Relaxed point defects in AgGaTeS (Cc)

Each is one defect in a periodic cell, named by the atoms that it adds and removes. Nearby atoms may have rearranged, and its site needn't be the most stable one. Unless it was free, the lattice is the bulk crystal's, which may come from another functional.

Sb in place of one S atom (Ag12Ga12S11SbTe12, charge -1), loosely relaxed in r2SCAN+rVV10:
48
Lattice="4.0274 8.545 -5.5661 -4.0274 8.545 5.5661 8.7504 -4.2725 5.5772" pbc="T T T"
Te 4.419 7.46 -4.202
Ga 6.582 7.592 -2.756
Ga 2.331 11.875 -2.725
S 2.218 5.298 -1.489
Te 6.62 5.365 -1.417
Te 2.288 9.666 -1.306
S 2.101 13.692 -1.287
S 6.461 9.288 -1.201
Ga 0.438 5.227 -0.003
Ga 8.797 5.267 0.021
Ag 4.24 5.601 -0.023
Ga 4.507 9.433 0.015
Ga 0.284 13.773 0.083
Te 4.595 11.664 1.339
Sb 0.395 3.111 1.412
Te 4.642 3.197 1.373
S 8.657 3.42 1.393
Te 0.322 7.452 1.382
Te 8.833 7.421 1.458
S 4.344 7.637 1.46
S 0.146 11.935 1.451
Ag 10.762 3.135 2.724
Ag 6.512 -1.208 2.817
Ga 6.815 3.341 2.786
Ag 6.433 7.239 2.799
Ga 2.48 7.593 2.817
Ag 2.253 11.478 2.797
Ga 6.748 11.835 2.778
Ga -1.689 11.933 2.832
Ag 2.486 2.858 3.039
Te -1.593 9.659 4.078
S 6.536 13.699 4.101
Te 6.936 1.184 4.19
S 6.602 5.165 4.215
Te 2.601 5.399 4.226
S 2.385 9.417 4.237
Te 6.861 9.663 4.195
Ag 8.664 -3.148 5.317
Ag 4.594 1.309 5.634
Ga 4.778 5.255 5.63
Ag 0.191 5.602 5.577
Ag 8.637 5.598 5.624
Ga 0.517 9.517 5.592
Ag 4.475 9.867 5.573
S 4.612 3.415 7.025
Te 4.879 7.466 6.986
S 0.378 7.689 7.001
Ag 6.695 2.872 8.36

Sb in place of one S atom (Ag12Ga12S11SbTe12, charge +1, atomic moments summing to 1.3 μB), relaxed in r2SCAN+rVV10:
48
Lattice="4.0274 8.545 -5.5661 -4.0274 8.545 5.5661 8.7504 -4.2725 5.5772" pbc="T T T"
Te 4.403 7.425 -4.14
Ga 6.605 7.568 -2.752
Ga 2.27 11.88 -2.66
S 2.222 5.261 -1.521
Te 6.648 5.359 -1.403
S 6.431 9.321 -1.255
Te 2.28 9.65 -1.251
S 2.093 13.74 -1.301
Ga 0.398 5.274 -0.136
Ga 8.818 5.249 0.036
Ag 4.24 5.588 -0.049
Ga 0.25 13.772 0.047
Ga 4.532 9.46 0.059
Te 4.659 3.187 1.341
S 8.666 3.407 1.417
Te 0.319 7.41 1.373
S 4.373 7.617 1.436
Te 4.606 11.692 1.374
S 0.155 11.936 1.421
Sb 0.407 3.207 1.472
Te 8.847 7.427 1.459
Ga -1.713 11.919 2.743
Ag 6.496 -1.271 2.797
Ag 10.758 3.143 2.775
Ga 6.82 3.34 2.788
Ag 6.44 7.261 2.826
Ga 2.518 7.6 2.785
Ag 2.242 11.484 2.794
Ga 6.783 11.884 2.797
Ag 2.571 2.898 3.077
Te -1.587 9.682 4.085
Te 6.867 1.141 4.169
S 6.609 5.161 4.201
Te 2.533 5.412 4.214
S 2.388 9.41 4.206
Te 6.838 9.689 4.184
S 6.623 13.729 4.188
Ag 8.794 -3.192 5.393
Ag 4.522 1.28 5.625
Ga 4.767 5.231 5.589
Ag 0.146 5.589 5.616
Ga 0.55 9.492 5.588
Ag 4.459 9.88 5.571
Ag 8.608 5.556 5.663
Te 4.836 7.446 6.939
S 4.611 3.403 6.988
S 0.382 7.674 6.996
Ag 6.68 2.938 8.362

Sb in place of one S atom (Ag12Ga12S11SbTe12, charge +3), relaxed in r2SCAN+rVV10:
48
Lattice="4.0274 8.545 -5.5661 -4.0274 8.545 5.5661 8.7504 -4.2725 5.5772" pbc="T T T"
Te 4.387 7.418 -4.115
Ga 6.622 7.536 -2.761
Ag 2.026 7.416 -2.747
Ga 2.235 11.91 -2.652
S 2.225 5.226 -1.545
Te 6.661 5.344 -1.394
S 6.4 9.323 -1.296
S 2.075 13.781 -1.312
Te 2.256 9.659 -1.229
Ga 0.372 5.276 -0.218
Ag 4.238 5.565 -0.052
Ga 0.214 13.766 0.017
Ga 8.824 5.238 0.053
Ga 4.532 9.47 0.074
Te 4.647 3.174 1.331
Te 0.292 7.398 1.343
S 8.687 3.396 1.436
Te 8.845 7.466 1.435
S 4.365 7.602 1.417
Te 4.601 11.71 1.384
S 0.154 11.929 1.388
Sb 0.428 3.253 1.504
Ga -1.737 11.907 2.671
Ag 6.468 -1.309 2.809
Ga 6.826 3.342 2.77
Ag 6.44 7.274 2.805
Ga 2.512 7.604 2.758
Ag 2.224 11.483 2.786
Ga 6.79 11.916 2.813
Ag 2.573 2.898 3.079
Te 6.824 1.121 4.148
Te -1.595 9.69 4.084
S 6.589 5.17 4.163
Te 2.454 5.392 4.181
S 2.389 9.403 4.186
Te 6.805 9.694 4.167
S 6.663 13.749 4.248
Ag 8.854 -3.199 5.424
Ga 4.737 5.215 5.545
Ag 4.456 1.285 5.572
Ag 0.1 5.581 5.645
Ga 0.565 9.477 5.578
Ag 4.445 9.877 5.59
Ag 8.555 5.537 5.657
Te 4.783 7.429 6.912
S 4.589 3.397 6.958
S 0.39 7.662 6.982
Ag 6.652 2.976 8.345

Sb in place of one S atom (Ag12Ga12S11SbTe12, atomic moments summing to 0.6 μB), loosely relaxed in r2SCAN+rVV10:
48
Lattice="4.0274 8.545 -5.5661 -4.0274 8.545 5.5661 8.7504 -4.2725 5.5772" pbc="T T T"
Te 4.404 7.417 -4.134
Ga 6.597 7.591 -2.738
Ga 2.299 11.875 -2.699
S 2.196 5.285 -1.515
Te 6.637 5.364 -1.41
Te 2.306 9.679 -1.273
S 2.095 13.723 -1.307
S 6.471 9.298 -1.194
Ga 0.369 5.231 -0.108
Ag 4.225 5.61 -0.062
Ga 8.798 5.271 0.045
Ga 4.532 9.457 0.049
Ga 0.264 13.772 0.051
Te 4.653 3.203 1.335
S 8.649 3.415 1.4
Te 0.311 7.413 1.363
S 4.358 7.627 1.444
Te 4.609 11.692 1.373
S 0.149 11.935 1.423
Sb 0.43 3.182 1.454
Te 8.833 7.431 1.475
Ag 6.49 -1.248 2.799
Ag 10.726 3.165 2.761
Ga 6.809 3.355 2.785
Ag 6.425 7.26 2.825
Ga 2.49 7.571 2.782
Ag 2.239 11.484 2.791
Ga -1.707 11.947 2.763
Ga 6.767 11.889 2.814
Ag 2.557 2.85 3.06
Te -1.59 9.696 4.083
Te 6.867 1.167 4.154
S 6.591 5.167 4.216
Te 2.559 5.386 4.214
S 2.375 9.398 4.199
Te 6.842 9.694 4.196
S 6.596 13.743 4.187
Ag 8.781 -3.221 5.37
Ga 4.761 5.241 5.616
Ag 0.16 5.599 5.59
Ag 8.63 5.577 5.62
Ga 0.542 9.507 5.589
Ag 4.446 9.882 5.557
Ag 4.578 1.326 5.677
S 4.615 3.432 7.041
Te 4.844 7.464 6.955
S 0.371 7.683 6.99
Ag 6.711 2.942 8.38

Sb in place of one S atom (Ag12Ga12S11SbTe12, charge +2, atomic moments summing to 0.7 μB), relaxed in r2SCAN+rVV10:
48
Lattice="4.0274 8.545 -5.5661 -4.0274 8.545 5.5661 8.7504 -4.2725 5.5772" pbc="T T T"
Te 4.413 7.422 -4.111
Ag 2.017 7.417 -2.781
Ga 6.63 7.562 -2.731
Ga 2.278 11.88 -2.661
S 2.223 5.241 -1.536
Te 6.66 5.349 -1.394
S 2.098 13.754 -1.311
S 6.453 9.319 -1.233
Te 2.305 9.649 -1.24
Ga 0.366 5.251 -0.199
Ag 4.241 5.592 -0.056
Ga 0.251 13.768 0.038
Ga 8.819 5.253 0.055
Ga 4.556 9.47 0.086
Te 4.662 3.191 1.328
S 8.681 3.405 1.425
Te 0.308 7.391 1.352
S 4.383 7.609 1.437
Te 4.62 11.709 1.394
S 0.165 11.929 1.408
Sb 0.46 3.243 1.495
Te 8.856 7.444 1.467
Ga -1.728 11.923 2.688
Ag 6.483 -1.285 2.809
Ga 6.83 3.352 2.779
Ag 6.449 7.273 2.835
Ga 2.52 7.589 2.767
Ag 2.244 11.482 2.795
Ga 6.797 11.911 2.824
Ag 2.593 2.879 3.085
Te 6.838 1.14 4.148
Te -1.586 9.7 4.093
S 6.604 5.166 4.198
Te 2.504 5.39 4.195
S 2.389 9.397 4.192
Te 6.835 9.702 4.192
S 6.652 13.757 4.24
Ag 8.843 -3.204 5.407
Ag 4.526 1.3 5.647
Ga 4.755 5.218 5.577
Ag 8.613 5.547 5.646
Ag 0.133 5.592 5.624
Ga 0.572 9.483 5.593
Ag 4.45 9.887 5.572
Te 4.803 7.442 6.922
S 4.619 3.415 7.007
S 0.391 7.665 6.992
Ag 6.699 2.976 8.38
